Relaxed point defects in Hg2SnSiP4 (I-4)

Each is one defect in a periodic cell, named by the atoms that it adds and removes. Nearby atoms may have rearranged, and its site needn't be the most stable one. Unless it was free, the lattice is the bulk crystal's, which may come from another functional.

One interstitial P atom (Hg12P25Si6Sn6, charge -2, atomic moments summing to 0.5 μB), loosely relaxed in r2SCAN:
49
Lattice="2.8907 -8.6722 -5.5608 2.8907 8.6722 -5.5608 8.6722 -2.8907 5.5608" pbc="T T T"
Hg 5.85 -2.899 -8.435
P 4.293 -4.531 -7.095
P 7.36 -1.251 -7.083
P 4.295 1.287 -7.134
Hg 3.097 3.048 -5.765
Hg 8.815 -2.8 -5.687
Hg 8.027 3.11 -5.712
Sn 5.826 -5.774 -5.577
Hg 2.959 -2.962 -5.589
Sn 5.788 0.013 -5.585
Hg 14.211 -2.94 -5.511
Sn 10.886 0.548 -5.255
P 4.497 -7.458 -4.266
P 7.055 -4.064 -4.182
P 12.775 -4.334 -4.068
P 4.468 -1.502 -4.102
P 4.589 4.268 -4.133
P 10.28 -1.626 -4.01
P 7.064 1.551 -4.025
P 10.01 -7.576 -3.514
Hg 2.974 -5.901 -2.979
Hg 8.795 5.045 -2.986
Si 5.763 -8.541 -2.762
Si 11.6 -2.936 -2.781
Si 5.761 -2.818 -2.821
Hg 2.805 0.008 -2.764
Si 5.745 2.882 -2.782
Hg 8.591 -5.468 -2.73
Hg 8.746 -0.018 -2.672
P 8.928 -8.935 -1.939
P 4.184 -3.92 -1.672
P 6.717 -6.909 -1.616
P 10.293 1.678 -1.556
P 1.23 -1.545 -1.502
P 7.078 -1.546 -1.457
P 4.473 1.547 -1.466
P 10.316 -4.165 -1.423
P 7.118 4.069 -1.435
Sn 8.714 -2.837 -0.005
Sn 2.964 -2.512 0.113
Hg 5.725 -0.046 0.118
Sn 8.552 2.57 0.135
P 7.543 -4.774 1.103
P 10.178 -1.23 1.274
P 10.06 -7.174 1.435
P 4.562 -1.19 2.129
Si 8.795 -5.81 2.684
Si 8.877 -0.151 2.713
P 7.596 -1.727 3.614

One interstitial Hg atom (Hg13P24Si6Sn6, charge +2), loosely relaxed in r2SCAN:
49
Lattice="2.8907 -8.6722 -5.5608 2.8907 8.6722 -5.5608 8.6722 -2.8907 5.5608" pbc="T T T"
Hg 7.113 -2.83 -8.303
Hg 4.306 -2.948 -8.204
P 4.154 1.365 -7.089
P 3.844 -4.779 -6.781
P 7.591 -1.038 -6.835
Sn 5.826 -5.817 -5.615
Sn 5.664 0.034 -5.604
Hg 8.683 2.829 -5.584
Hg 8.774 -2.99 -5.415
P 4.566 4.04 -4.282
P 12.681 -4.057 -4.228
P 4.505 -7.322 -4.088
P 7.068 -4.248 -4.11
P 4.477 -1.581 -4.109
P 10.209 -1.46 -4.078
P 7.066 1.511 -4.141
Si 5.779 2.787 -2.853
Si 5.862 -8.584 -2.833
Hg 2.89 -5.777 -2.799
Hg 8.732 -5.766 -2.806
Si 5.781 -2.915 -2.843
Si 11.466 -2.785 -2.811
Hg 2.851 -0.047 -2.792
Hg 8.578 -0.001 -2.791
Si 11.483 2.858 -2.814
Hg 8.592 5.717 -2.81
P 7.184 -7.306 -1.551
P 4.509 -4.247 -1.563
P 4.431 1.531 -1.559
P 7.001 4.165 -1.559
P 10.146 -10.137 -1.497
P 10.199 -4.142 -1.531
P 1.292 -1.652 -1.534
P 7.054 -1.596 -1.528
P 10.149 1.585 -1.527
Sn 2.949 -2.927 -0.154
Sn 8.663 -8.684 -0.073
Sn 8.554 2.867 -0.104
Sn 8.584 -2.914 -0.044
Hg 0.141 -0.02 -0.024
Hg 5.739 -0.036 -0.014
Hg 11.351 -0.033 -0.036
Hg 11.344 -5.629 0.172
P 9.897 -7.153 1.506
P 7.321 -4.483 1.46
P 4.147 -1.36 1.456
P 9.905 -1.408 1.479
P 7.34 1.272 1.463
Si 8.533 -0.17 2.751

One interstitial Hg atom (Hg13P24Si6Sn6, charge +1, atomic moments summing to 0.5 μB), loosely relaxed in r2SCAN:
49
Lattice="2.8907 -8.6722 -5.5608 2.8907 8.6722 -5.5608 8.6722 -2.8907 5.5608" pbc="T T T"
Hg 5.781 2.866 -8.359
Hg 7.046 -2.781 -8.306
Hg 4.383 -3.011 -8.185
P 4.129 1.374 -7.069
P 7.68 -1.028 -6.802
P 3.752 -4.793 -6.722
Sn 5.783 -5.815 -5.624
Sn 5.691 0.018 -5.639
Hg 8.68 2.81 -5.595
Hg 2.976 8.586 -5.519
Hg 8.785 -3.026 -5.438
P 4.616 4.063 -4.296
P 12.624 -4.081 -4.187
P 7.066 1.506 -4.159
P 4.5 -7.357 -4.09
P 7.075 -4.262 -4.123
P 4.479 -1.564 -4.097
P 10.195 -1.463 -4.096
Si 5.79 -2.919 -2.86
Si 5.791 2.795 -2.889
Si 5.886 -8.599 -2.837
Hg 8.765 -5.763 -2.794
Si 11.45 -2.758 -2.81
Hg 2.854 -0.033 -2.759
Hg 8.586 0.01 -2.842
Si 11.482 2.86 -2.811
Hg 8.585 5.729 -2.825
P 7.208 -7.303 -1.562
P 4.516 -4.245 -1.583
P 4.431 1.567 -1.572
P 7.024 4.147 -1.579
P 10.138 -10.158 -1.486
P 10.192 -4.119 -1.518
P 1.287 -1.652 -1.524
P 7.065 -1.602 -1.547
P 10.144 1.591 -1.521
Sn 2.974 -2.921 -0.163
Sn 8.67 -8.686 -0.071
Hg 5.745 -0.026 -0.071
Sn 8.546 2.86 -0.096
Sn 8.576 -2.898 -0.033
Hg 11.352 0.007 0.01
Hg 11.332 -5.591 0.199
P 4.18 -1.34 1.417
P 7.324 1.26 1.442
P 9.902 -7.152 1.514
P 7.313 -4.488 1.455
P 9.897 -1.392 1.496
Si 8.51 -0.166 2.77

One interstitial Si atom (Hg12P24Si7Sn6, charge +4), loosely relaxed in r2SCAN:
49
Lattice="2.8907 -8.6722 -5.5608 2.8907 8.6722 -5.5608 8.6722 -2.8907 5.5608" pbc="T T T"
Hg 6.353 -2.929 -8.379
Hg 5.783 2.926 -8.257
P 4.251 -4.506 -7.24
P 4.191 1.331 -7.098
P 7.423 -1.214 -7.018
Hg 8.816 -2.863 -5.638
Sn 5.758 0.05 -5.636
Sn 5.822 -5.718 -5.501
Hg 8.653 2.833 -5.54
Hg 2.972 -2.978 -5.186
P 7.085 -4.025 -4.19
P 4.536 4.072 -4.237
P 4.541 -1.485 -4.067
P 10.262 -1.498 -4.138
P 7.076 1.515 -4.097
P 4.487 -7.284 -4.036
P 12.768 -4.399 -3.931
Si 11.548 -2.789 -2.879
Si 5.815 -8.664 -2.844
Si 5.803 -2.849 -2.774
Hg 2.873 -0.047 -2.761
Hg 8.656 0 -2.83
Si 5.793 2.846 -2.841
Si 11.559 2.845 -2.809
Hg 8.203 -5.666 -2.732
Si 11.589 -5.797 -2.587
P 10.231 -4.205 -1.68
P 10.257 1.518 -1.555
P 7.086 4.182 -1.57
P 10.284 -10.086 -1.49
P 7.096 -7.431 -1.463
P 4.537 -4.218 -1.518
P 1.38 -1.708 -1.511
P 7.177 -1.589 -1.474
P 4.392 1.652 -1.523
Hg 5.519 -0.132 -0.216
Hg 0.372 0.078 -0.176
Sn 8.677 2.857 -0.195
Sn 8.733 -8.718 -0.081
Sn 2.979 -2.955 -0.035
Hg 11.479 -0.065 -0.039
Sn 8.617 -2.993 0.058
P 10.011 -1.436 1.44
P 9.938 -7.189 1.483
P 7.338 -4.54 1.497
P 4.22 -1.372 1.505
P 7.508 1.454 1.662
Si 8.7 -0.169 2.724
Hg 5.823 -2.925 2.777

One interstitial Si atom (Hg12P24Si7Sn6, charge +3, atomic moments summing to 0.5 μB), loosely relaxed in r2SCAN:
49
Lattice="2.8907 -8.6722 -5.5608 2.8907 8.6722 -5.5608 8.6722 -2.8907 5.5608" pbc="T T T"
Hg 6.186 -2.948 -8.346
Hg 5.807 2.913 -8.267
P 4.201 -4.455 -7.187
P 4.207 1.321 -7.09
P 7.414 -1.262 -7.023
Hg 8.773 -2.904 -5.591
Sn 5.771 0.022 -5.629
Sn 5.799 -5.759 -5.531
Hg 8.671 2.851 -5.53
Hg 2.958 -2.95 -5.254
P 4.532 4.12 -4.214
P 12.791 -4.327 -4.059
P 7.072 -4.105 -4.146
P 4.543 -1.5 -4.054
P 10.266 -1.532 -4.12
P 7.071 1.524 -4.1
P 4.483 -7.322 -4.039
Si 11.561 -2.822 -2.853
Si 5.803 -8.68 -2.823
Si 5.806 -2.855 -2.769
Hg 2.889 -0.018 -2.769
Hg 8.652 -0.017 -2.835
Si 5.783 2.857 -2.847
Si 11.581 -5.799 -2.733
Hg 8.338 -5.692 -2.705
P 10.313 -4.259 -1.591
P 10.281 1.51 -1.581
P 7.075 4.207 -1.591
P 10.293 -10.064 -1.472
P 7.091 -7.425 -1.46
P 4.534 -4.212 -1.506
P 1.378 -1.673 -1.525
P 7.147 -1.563 -1.461
P 4.418 1.635 -1.518
Sn 8.684 2.861 -0.265
Sn 8.719 -8.713 -0.061
Hg 0.244 -0.02 -0.078
Hg 5.614 -0.036 -0.106
Sn 8.625 -2.956 0.016
Sn 2.969 -2.926 -0.044
Hg 11.504 -0.052 -0.022
P 9.999 -1.417 1.445
P 9.956 -7.183 1.49
P 7.367 -4.51 1.494
P 4.214 -1.354 1.5
P 7.479 1.383 1.53
Si 8.688 -5.82 2.741
Si 8.7 -0.137 2.733
Hg 5.835 -2.889 2.778

One interstitial Sn atom (Hg12P24Si6Sn7, charge +4), loosely relaxed in r2SCAN:
49
Lattice="2.8907 -8.6722 -5.5608 2.8907 8.6722 -5.5608 8.6722 -2.8907 5.5608" pbc="T T T"
Hg 7.134 -2.719 -8.271
Hg 5.754 2.936 -8.319
P 4.131 1.394 -7.035
P 3.96 -4.664 -6.931
P 7.562 -0.944 -6.785
Sn 5.782 -5.821 -5.573
Sn 11.551 0.001 -5.56
Sn 5.619 0.071 -5.51
Hg 8.667 2.835 -5.542
Hg 2.993 8.597 -5.485
Hg 8.676 -2.879 -5.355
P 4.535 4.081 -4.288
P 12.675 -4.173 -4.198
P 7.063 -4.257 -4.087
P 4.461 -1.614 -4.08
P 7.045 1.554 -4.068
P 4.446 -7.303 -4.041
P 10.289 -1.552 -4.029
Si 5.861 -8.51 -2.786
Hg 8.723 -5.77 -2.808
Si 5.771 -2.931 -2.804
Hg 2.877 -0.083 -2.775
Hg 8.565 -0.071 -2.781
Si 5.721 2.815 -2.811
Si 11.492 -2.873 -2.707
P 10.104 1.631 -1.609
P 6.882 4.316 -1.618
P 7.208 -7.274 -1.493
P 4.497 -4.246 -1.508
P 10.2 -4.204 -1.488
P 1.267 -1.618 -1.518
P 7.056 -1.609 -1.494
P 4.411 1.533 -1.519
P 10.135 -10.143 -1.404
Sn 8.439 3.005 -0.255
Sn 2.957 -2.845 -0.154
Hg 11.227 -0.056 -0.087
Hg 11.491 -5.702 0.04
Sn 8.594 -2.945 -0.027
Hg 5.805 0.032 -0.004
P 9.962 -7.12 1.48
P 7.304 -4.465 1.483
P 9.898 -1.451 1.546
P 4.165 -1.286 1.482
P 7.441 1.331 1.481
Sn 10.392 2.047 1.963
Si 8.63 -5.786 2.71
Hg 5.73 -2.878 2.719
Si 8.498 -0.213 2.831

One interstitial Sn atom (Hg12P24Si6Sn7, charge +2), loosely relaxed in r2SCAN:
49
Lattice="2.8907 -8.6722 -5.5608 2.8907 8.6722 -5.5608 8.6722 -2.8907 5.5608" pbc="T T T"
Hg 5.703 -1.703 -8.329
P 4.444 1.078 -7.295
P 4.084 -4.655 -6.973
P 7.541 -1.273 -6.855
Hg 3.273 2.909 -6.284
Sn 5.815 -5.839 -5.556
Hg 2.968 -2.805 -5.61
Sn 5.733 5.818 -5.557
Hg 8.745 -3.154 -5.481
Sn 5.832 0.005 -5.454
Sn 11.495 0.007 -5.534
P 12.566 -4.058 -4.269
P 4.639 3.945 -4.218
P 4.495 -7.373 -4.066
P 10.157 -1.545 -4.085
P 7.129 1.6 -4.071
P 7.015 -4.24 -4.031
P 4.464 -1.539 -4.034
Sn 2.176 4.296 -3.812
Hg 3.003 -5.635 -2.928
Hg 8.551 -0.071 -2.856
Si 5.751 -2.881 -2.754
Si 11.42 -2.846 -2.802
Hg 2.84 0.024 -2.756
Hg 8.568 5.672 -2.763
Si 5.811 -8.639 -2.728
Hg 8.655 -5.737 -2.727
Si 5.808 2.76 -2.724
P 10.224 1.526 -1.681
P 7.109 -7.323 -1.46
P 4.434 -4.157 -1.451
P 10.21 -4.163 -1.468
P 1.277 -1.604 -1.504
P 7.064 -1.574 -1.462
P 4.46 1.503 -1.453
P 7.136 4.035 -1.456
P 10.049 -10.101 -1.417
Hg 5.805 -5.714 -0.01
Sn 8.681 -2.813 -0.006
Hg 0.038 0.037 -0.048
Sn 8.676 2.649 0.029
Hg 5.728 -0.09 0.09
P 9.98 -7.068 1.401
P 7.387 -4.393 1.47
P 4.128 -1.373 1.56
P 9.928 -1.239 1.573
P 7.256 1.254 1.589
Si 8.662 -5.769 2.686
Si 8.458 -0.159 2.902

One interstitial Sn atom (Hg12P24Si6Sn7, charge +3, atomic moments summing to 0.6 μB), loosely relaxed in r2SCAN:
49
Lattice="2.8907 -8.6722 -5.5608 2.8907 8.6722 -5.5608 8.6722 -2.8907 5.5608" pbc="T T T"
Hg 5.723 -1.722 -8.354
P 4.467 1.048 -7.312
P 4.074 -4.627 -6.979
P 7.543 -1.275 -6.867
Sn 5.809 -5.831 -5.555
Hg 2.935 -2.793 -5.593
Hg 8.746 -3.126 -5.461
Sn 11.499 0.006 -5.527
Sn 5.844 -0.008 -5.445
P 12.57 -4.093 -4.293
P 4.631 3.93 -4.267
P 4.492 -7.368 -4.069
P 10.178 -1.547 -4.057
P 7.122 1.625 -4.057
P 7.016 -4.235 -4.037
P 4.463 -1.547 -4.035
Sn 2.186 4.259 -3.79
Hg 3.011 -5.64 -2.917
Si 5.746 -2.891 -2.758
Si 11.434 -2.879 -2.799
Hg 8.565 -0.058 -2.826
Hg 2.859 0.029 -2.778
Hg 8.579 5.695 -2.771
Si 5.814 -8.629 -2.729
Hg 8.634 -5.741 -2.728
Si 5.79 2.773 -2.707
P 10.241 1.54 -1.636
P 7.112 -7.323 -1.451
P 10.2 -4.177 -1.475
P 1.282 -1.591 -1.526
P 7.055 -1.569 -1.473
P 7.118 4.074 -1.469
P 10.055 -10.105 -1.404
P 4.443 -4.166 -1.446
P 4.452 1.507 -1.447
Hg 11.945 -0.035 -0.74
Hg 5.819 -5.714 0
Sn 2.854 -2.838 -0.017
Sn 8.679 -2.815 -0.024
Hg 0.053 0.032 -0.047
Sn 8.608 2.659 0.006
Hg 5.724 -0.1 0.085
P 9.987 -7.081 1.417
P 7.388 -4.38 1.479
P 4.127 -1.372 1.564
P 9.921 -1.225 1.583
P 7.243 1.252 1.592
Si 8.674 -5.763 2.681
Si 8.444 -0.146 2.914

One interstitial Sn atom (Hg12P24Si6Sn7, charge +1, atomic moments summing to 0.5 μB), loosely relaxed in r2SCAN:
49
Lattice="2.8907 -8.6722 -5.5608 2.8907 8.6722 -5.5608 8.6722 -2.8907 5.5608" pbc="T T T"
Hg 5.733 -1.43 -8.454
P 4.245 1.251 -7.167
P 4.148 -4.667 -7.055
P 7.512 -1.118 -6.844
Sn 5.827 -5.831 -5.553
Hg 8.686 -3.049 -5.571
Hg 2.988 -2.872 -5.65
Sn 11.551 -0.027 -5.561
Sn 5.752 0.086 -5.46
Sn 5.749 5.708 -5.509
P 12.525 -3.801 -4.4
P 4.672 3.754 -4.298
P 7.048 -4.226 -4.061
P 4.474 -1.577 -4.072
P 10.122 -1.5 -4.1
P 4.516 -7.321 -4.02
P 7.093 1.606 -4.038
Sn 2.416 4.706 -3.669
Hg 8.526 -0.044 -2.875
Hg 2.888 -5.694 -2.786
Hg 8.715 -5.747 -2.795
Si 5.758 -2.911 -2.768
Si 11.399 -2.795 -2.817
Hg 2.861 -0.049 -2.761
Si 11.559 2.823 -2.846
Si 5.856 -8.604 -2.728
Si 5.813 2.789 -2.668
Hg 8.585 5.646 -2.698
P 10.192 1.524 -1.654
P 10.153 -10.08 -1.496
P 7.194 -7.314 -1.489
P 4.46 -4.203 -1.456
P 10.24 -4.187 -1.499
P 1.318 -1.696 -1.484
P 7.076 -1.624 -1.469
P 4.453 1.478 -1.446
P 7.138 4.04 -1.383
Hg 11.315 -0.294 -0.322
Hg 0.225 0.122 -0.161
Hg 5.816 -5.804 -0.016
Sn 8.612 -2.972 -0.014
Hg 5.717 -0.145 0.079
Sn 8.792 2.71 0.103
P 10.005 -7.098 1.398
P 7.348 -4.493 1.511
P 9.897 -1.42 1.494
P 7.299 1.246 1.504
P 4.126 -1.409 1.586
Si 8.543 -0.124 2.773

P in place of one Hg atom (Hg11P25Si6Sn6, charge +3), relaxed in r2SCAN:
48
Lattice="2.8907 -8.6722 -5.5608 2.8907 8.6722 -5.5608 8.6722 -2.8907 5.5608" pbc="T T T"
Si 8.612 -0.1 -8.356
Hg 5.892 -2.903 -8.313
Hg 5.687 2.94 -8.318
P 4.211 -4.433 -7.095
P 4.229 1.32 -7.051
P 7.343 -1.335 -6.979
Sn 5.758 -5.771 -5.663
Sn 5.753 -0.002 -5.55
Hg 2.911 2.895 -5.561
Hg 8.641 2.874 -5.554
Hg 8.643 -2.995 -5.505
Sn 11.487 0.016 -5.503
Sn 5.795 5.798 -5.504
P 4.301 -7.457 -4.225
P 13.044 -4.109 -4.216
P 4.43 -1.563 -4.06
P 10.218 -1.585 -4.071
P 7.069 1.555 -4.079
P 4.494 4.197 -4.078
P 6.994 -4.285 -4.045
Hg 8.665 -5.772 -2.751
Si 5.734 -2.897 -2.797
Si 11.619 -2.816 -2.838
Hg 8.613 -0.011 -2.778
Hg 2.944 0.082 -2.787
Si 5.793 2.873 -2.783
Si 11.457 2.948 -2.786
Hg 8.679 5.703 -2.765
P 7.059 -7.374 -1.554
P 10.324 -4.211 -1.595
P 4.4 -4.192 -1.515
P 7.085 -1.616 -1.502
P 10.248 1.547 -1.525
P 4.505 1.571 -1.451
P 7.103 4.172 -1.459
P 1.209 -1.407 -1.368
P 10.357 -10.116 -1.341
Sn 8.726 -2.902 -0.1
Sn 8.707 2.836 -0.054
Hg 11.556 -5.765 -0.006
P 0.002 0.003 -0.005
Hg 5.877 0.004 0.038
P 7.364 -4.417 1.413
P 10.007 -1.36 1.439
P 9.937 -7.024 1.491
P 4.242 -1.321 1.526
P 7.424 1.314 1.567
Si 8.776 -0.057 2.771

P in place of one Hg atom (Hg11P25Si6Sn6, charge +2, atomic moments summing to 0.5 μB), loosely relaxed in r2SCAN:
48
Lattice="2.8907 -8.6722 -5.5608 2.8907 8.6722 -5.5608 8.6722 -2.8907 5.5608" pbc="T T T"
Si 8.605 -0.106 -8.362
Hg 5.909 -2.956 -8.262
Hg 5.669 2.931 -8.306
P 4.191 -4.447 -7.084
P 7.35 -1.347 -6.975
P 4.22 1.313 -7.034
Sn 5.71 -5.819 -5.644
P 2.921 8.598 -5.566
Hg 8.68 -2.997 -5.498
Sn 5.767 -0.003 -5.545
Hg 2.89 2.874 -5.521
Hg 8.646 2.891 -5.52
Sn 5.834 5.748 -5.516
P 4.276 -7.532 -4.218
P 13.082 -4.149 -4.171
P 6.987 -4.288 -4.087
P 4.44 -1.559 -4.056
P 10.266 -1.556 -4.101
P 7.076 1.551 -4.065
P 4.509 4.182 -4.077
Si 11.639 -2.823 -2.852
Hg 8.653 -5.768 -2.777
Si 5.748 -2.908 -2.802
Hg 2.903 0.046 -2.771
Hg 8.642 -0.028 -2.78
Si 5.796 2.87 -2.769
Si 11.501 2.938 -2.762
Hg 8.706 5.781 -2.745
P 7.004 -7.335 -1.572
P 10.314 -4.202 -1.602
P 4.431 -4.23 -1.523
P 7.089 -1.615 -1.504
P 10.26 1.544 -1.515
P 4.476 1.569 -1.462
P 7.124 4.195 -1.489
P 10.248 -9.941 -1.406
P 1.274 -1.512 -1.307
Sn 8.723 -2.9 -0.083
Sn 8.74 2.888 -0.071
Sn 8.588 -8.583 -0.014
Hg 11.563 -5.75 -0.006
Hg 5.856 0.012 0.018
P 9.941 -7.028 1.48
P 7.38 -4.412 1.458
P 4.229 -1.325 1.5
P 9.961 -1.345 1.478
P 7.418 1.377 1.492
Si 8.685 0.005 2.754

Hg in place of one P atom (Hg13P23Si6Sn6, charge +1), loosely relaxed in r2SCAN:
48
Lattice="2.8907 -8.6722 -5.5608 2.8907 8.6722 -5.5608 8.6722 -2.8907 5.5608" pbc="T T T"
Hg 5.663 -3.029 -8.476
Si 8.646 -0.084 -8.414
Hg 5.719 2.858 -8.297
P 7.337 -1.489 -7.272
P 4.17 1.245 -7.052
P 4.164 -4.481 -7.031
Sn 5.904 -0.112 -5.79
Sn 5.778 5.761 -5.572
Sn 5.715 -5.781 -5.538
Hg 2.871 -2.868 -5.524
Hg 8.501 -2.766 -5.457
Hg 2.878 2.807 -5.52
P 12.857 -4.218 -4.09
P 10.3 -1.614 -4.103
P 4.532 -1.537 -4.149
P 4.522 4.161 -4.091
P 4.455 -7.366 -4.047
P 7.041 -4.238 -4.048
Hg 6.995 1.597 -4.009
Hg 8.678 -5.791 -2.79
Si 5.754 -2.877 -2.821
Si 11.545 -2.937 -2.785
Hg 2.99 0.021 -2.816
Hg 8.621 5.842 -2.733
Hg 8.986 -0.171 -2.534
Si 5.785 3.128 -2.523
P 10.264 -10.002 -1.478
P 7.129 -7.504 -1.545
P 4.457 -4.206 -1.5
P 10.2 -4.205 -1.477
P 1.372 -1.582 -1.531
P 7.082 -1.544 -1.525
P 4.449 1.683 -1.45
P 10.259 1.661 -1.431
P 7.093 4.406 -1.288
Hg 6.14 -5.657 -0.263
Sn 8.71 -8.707 -0.003
Sn 8.643 -2.863 -0.005
Hg 0.049 -0.043 -0.005
Hg 5.767 0.044 -0.032
Sn 8.622 2.929 0.022
P 4.21 -1.328 1.42
P 9.955 -7.107 1.49
P 7.336 -4.417 1.538
P 9.946 -1.339 1.528
P 7.363 1.314 1.485
Si 8.684 -5.771 2.764
Si 8.649 -0.005 2.792

Hg in place of one P atom (Hg13P23Si6Sn6, charge +3), relaxed in r2SCAN:
48
Lattice="2.8907 -8.6722 -5.5608 2.8907 8.6722 -5.5608 8.6722 -2.8907 5.5608" pbc="T T T"
Hg 5.653 -2.954 -8.407
Hg 5.751 2.906 -8.335
P 7.404 -1.452 -7.18
P 4.234 1.284 -7.051
P 4.187 -4.486 -7.036
Sn 5.776 -0.224 -5.743
Sn 5.721 -5.783 -5.531
Hg 8.635 -2.81 -5.437
P 4.443 -7.351 -4.051
P 7.073 -4.237 -4.078
P 12.866 -4.201 -4.117
P 4.487 -1.567 -4.089
P 10.344 -1.598 -4.083
P 4.473 4.206 -4.125
Hg 7.072 1.616 -4.019
Si 5.761 -8.702 -2.836
Hg 8.686 -5.778 -2.798
Si 5.783 -2.895 -2.808
Hg 2.896 0.017 -2.801
Si 11.581 -2.943 -2.748
Hg 8.941 -0.206 -2.519
Si 5.585 3.165 -2.522
P 10.269 -10.005 -1.483
P 7.145 -7.474 -1.537
P 4.471 -4.213 -1.498
P 10.206 -4.194 -1.48
P 1.342 -1.59 -1.522
P 7.071 -1.547 -1.504
P 4.425 1.613 -1.468
P 10.255 1.627 -1.47
P 7.111 4.293 -1.426
Hg 6.139 -5.65 -0.264
Sn 8.734 -8.691 -0.012
Hg 11.516 -5.77 -0.012
Sn 2.902 -2.878 -0.033
Sn 8.646 -2.87 -0.002
Hg 11.533 -0.097 0.025
Hg 0.057 -0.023 -0.016
Hg 5.771 0.035 0.008
Sn 8.641 2.887 0.028
P 4.191 -1.317 1.444
P 9.969 -7.101 1.486
P 7.331 -4.419 1.536
P 9.941 -1.336 1.511
P 7.355 1.318 1.495
Si 8.678 -5.775 2.753
Hg 5.753 -2.803 2.795
Si 8.65 -0.005 2.785

Hg in place of one P atom (Hg13P23Si6Sn6, charge -1), loosely relaxed in r2SCAN:
48
Lattice="2.8907 -8.6722 -5.5608 2.8907 8.6722 -5.5608 8.6722 -2.8907 5.5608" pbc="T T T"
Hg 5.719 -2.946 -8.424
Si 8.657 -0.073 -8.394
Hg 5.739 2.917 -8.211
P 7.259 -1.324 -7.176
P 4.13 1.267 -7.079
P 4.151 -4.461 -7.045
Sn 5.813 0.055 -5.603
Sn 5.798 5.7 -5.564
Sn 5.639 -5.776 -5.493
Hg 8.442 -2.769 -5.539
Hg 2.923 2.882 -5.54
P 10.296 -1.642 -4.199
P 6.996 -4.212 -4.052
P 12.848 -4.224 -4.104
P 4.47 -1.595 -4.117
P 4.417 -7.366 -3.995
P 4.491 4.186 -4.04
Hg 7.186 1.685 -3.901
Hg 8.715 -5.719 -2.87
Si 5.715 -2.896 -2.773
Si 11.544 -2.902 -2.839
Hg 2.977 0.002 -2.804
Hg 8.619 5.735 -2.759
Hg 9.067 -0.098 -2.696
Si 5.686 2.961 -2.526
P 7.232 -7.469 -1.676
P 7.111 -1.503 -1.587
P 10.281 -10.034 -1.523
P 10.217 -4.169 -1.516
P 1.389 -1.617 -1.51
P 10.294 1.686 -1.45
P 4.553 -4.28 -1.391
P 4.342 1.64 -1.354
P 7.004 4.335 -1.328
Sn 8.714 -8.708 -0.074
Hg 6.101 -5.996 -0.026
Hg 11.499 -5.77 0.025
Sn 8.671 -2.813 -0.043
Hg 0.067 -0.045 -0.01
Hg 5.769 -0.011 -0.016
Sn 8.624 2.936 -0.023
P 4.183 -1.368 1.44
P 7.397 1.311 1.447
P 9.934 -7.134 1.49
P 7.414 -4.388 1.458
P 9.993 -1.314 1.495
Si 8.696 -5.738 2.739
Si 8.673 -0.011 2.762

Hg in place of one P atom (Hg13P23Si6Sn6, charge -3), relaxed in r2SCAN:
48
Lattice="2.8907 -8.6722 -5.5608 2.8907 8.6722 -5.5608 8.6722 -2.8907 5.5608" pbc="T T T"
Hg 5.696 -3.047 -8.439
Si 8.724 -0.065 -8.35
P 7.305 -1.392 -7.24
P 4.185 1.271 -7.17
P 4.022 -4.422 -7.034
Sn 5.766 -0.048 -5.732
Sn 5.569 -5.697 -5.498
Hg 8.48 -2.827 -5.545
Sn 5.878 5.698 -5.508
Hg 2.982 8.617 -5.524
Hg 2.985 2.564 -5.348
Hg 8.968 2.359 -4.902
P 4.27 -1.589 -4.308
P 10.32 -1.679 -4.211
P 12.846 -4.266 -4.1
P 6.914 -4.129 -4.057
P 4.471 -7.371 -3.965
P 4.517 4.152 -4.035
Hg 6.891 1.151 -3.643
Si 5.624 -2.677 -2.898
Hg 8.606 -5.732 -2.778
Si 11.539 -2.946 -2.842
Hg 2.918 0.018 -2.838
Hg 9.33 0.051 -2.762
Hg 8.75 5.612 -2.787
Hg 3.058 -5.646 -2.569
Si 11.624 2.819 -2.594
Si 5.694 2.935 -2.561
P 6.942 -1.01 -2.072
P 10.055 -4.03 -1.554
P 10.296 -10.042 -1.495
P 7.122 -7.398 -1.49
P 1.457 -1.634 -1.418
P 4.242 1.718 -1.38
P 7.042 4.265 -1.351
P 4.734 -4.131 -1.339
P 10.444 1.569 -1.153
Sn 8.176 -2.725 -0.201
Sn 8.745 -8.715 -0.05
Hg 5.696 -0.004 -0.087
Hg 11.179 -5.711 -0.05
Sn 8.62 2.857 0.007
P 4.276 -1.376 1.514
P 9.809 -1.445 1.461
P 7.308 1.296 1.477
P 9.962 -7.198 1.598
P 7.591 -4.541 1.634
Si 8.653 -0.032 2.737

Hg in place of one P atom (Hg13P23Si6Sn6, charge +2, atomic moments summing to 0.6 μB), relaxed in r2SCAN:
48
Lattice="2.8907 -8.6722 -5.5608 2.8907 8.6722 -5.5608 8.6722 -2.8907 5.5608" pbc="T T T"
Hg 5.655 -2.984 -8.437
Si 8.646 -0.057 -8.407
Hg 5.735 2.884 -8.316
P 7.37 -1.473 -7.224
P 4.203 1.264 -7.052
P 4.176 -4.483 -7.035
Sn 5.839 -0.168 -5.756
Sn 5.721 -5.782 -5.538
Hg 2.875 2.797 -5.526
Hg 8.574 -2.791 -5.449
P 7.056 -4.236 -4.064
P 12.861 -4.208 -4.105
P 4.504 -1.557 -4.12
P 10.323 -1.607 -4.095
P 4.495 4.188 -4.106
P 4.449 -7.355 -4.05
Hg 7.039 1.607 -4.007
Hg 8.678 -5.783 -2.796
Si 5.767 -2.886 -2.814
Si 11.564 -2.94 -2.766
Hg 2.938 0.014 -2.809
Hg 8.963 -0.193 -2.526
Si 5.687 3.147 -2.529
P 10.268 -10.002 -1.481
P 7.134 -7.488 -1.541
P 4.465 -4.212 -1.498
P 10.204 -4.201 -1.48
P 1.355 -1.588 -1.524
P 7.076 -1.546 -1.513
P 4.437 1.645 -1.463
P 10.257 1.641 -1.449
P 7.105 4.354 -1.357
Hg 6.142 -5.653 -0.259
Sn 8.72 -8.699 -0.009
Hg 11.527 -5.768 0.01
Sn 2.895 -2.895 -0.022
Sn 8.645 -2.869 -0.004
Hg 0.055 -0.03 -0.01
Hg 5.771 0.042 -0.012
Sn 8.633 2.908 0.024
P 4.2 -1.32 1.429
P 9.959 -7.106 1.488
P 7.335 -4.416 1.539
P 9.943 -1.337 1.517
P 7.359 1.319 1.491
Si 8.679 -5.774 2.761
Hg 5.742 -2.81 2.808
Si 8.65 -0.005 2.787
